Relaxed structures: Fm-3m Ca(111) on R-3m KErS2(0001)

2 cells of Ca(111) on 2 of KErS2(0001), with [10-1] along [11-20]; the film is strained by +1.3% and +1.3% in the plane and −0.3% along its normal. The learned potential PET-MAD placed the film on the substrate, for up to three pairs of terminations. DFT then relaxed up to 6 Å on each side of the interface, with the rest of the substrate held and the rest of the film rigid, and the same atoms of each slab alone.

The interface (8 Ca, 6 Er, 6 K and 12 S atoms), relaxed in r2SCAN+rVV10:
32
Lattice="-1.9898 3.4464 0 -5.9693 -3.4464 0 0 0 48" pbc="T T F"
K -4.003 -0.015 6.777
S -1.993 -1.15 8.635
S -5.969 -1.147 8.668
Er -1.976 1.154 10.132
Er -3.999 -2.308 10.171
S -3.967 0.009 11.659
S -0.014 -0.007 11.66
K -5.969 -1.149 13.797
K -1.99 -1.149 13.797
S -3.979 -2.298 15.961
S -1.99 1.149 15.961
Er -3.979 0 17.43
Er 0 0 17.43
S -5.969 -1.149 18.898
S -1.99 -1.149 18.898
K -3.979 -2.298 21.063
K -1.99 1.149 21.063
S -5.962 -3.44 23.225
S -3.988 -0.002 23.232
Er -5.99 -1.158 24.711
Er -1.972 -1.136 24.69
S -3.984 -2.297 26.16
S -1.987 1.153 26.16
K -3.981 0.005 28.026
Ca -1.249 1.659 31.561
Ca -3.222 -1.782 31.885
Ca -5.256 -2.945 34.833
Ca -3.224 0.523 34.925
Ca -5.255 -0.644 38.117
Ca -1.276 -0.644 38.117
Ca -3.264 -1.794 41.242
Ca -1.274 1.652 41.242

The slab of R-3m KErS2(0001) alone (6 Er, 6 K and 12 S atoms), relaxed in r2SCAN+rVV10:
24
Lattice="-1.9898 3.4464 0 -5.9693 -3.4464 0 0 0 34.56" pbc="T T F"
K -4.003 -0.015 6.629
S -5.969 -1.147 8.52
S -1.993 -1.15 8.487
Er -3.999 -2.308 10.022
Er -1.976 1.154 9.984
S -3.967 0.009 11.51
S -0.014 -0.007 11.512
K -5.969 -1.149 13.649
K -1.99 -1.149 13.649
S -3.979 -2.298 15.813
S -1.99 1.149 15.813
Er -3.979 0 17.282
Er 0 0 17.282
S -5.969 -1.149 18.75
S -1.99 -1.149 18.75
K -3.979 -2.298 20.915
K -1.99 1.149 20.915
S -5.958 -3.439 23.081
S -3.992 -0.006 23.085
Er -1.97 -1.138 24.537
Er -5.99 -1.161 24.567
S -3.98 -2.298 26.033
S -1.988 1.15 26.012
K -3.963 0.01 27.857

The strained slab of Fm-3m Ca(111) alone (8 Ca atoms), relaxed in r2SCAN+rVV10:
8
Lattice="-1.9898 3.4464 0 -5.9693 -3.4464 0 0 0 23.04" pbc="T T F"
Ca -3.248 -1.772 6.816
Ca -1.259 1.673 6.816
Ca -5.238 -2.923 9.919
Ca -3.248 0.522 9.921
Ca -5.241 -0.625 13.099
Ca -1.261 -0.625 13.099
Ca -3.249 -1.776 16.224
Ca -1.259 1.671 16.224
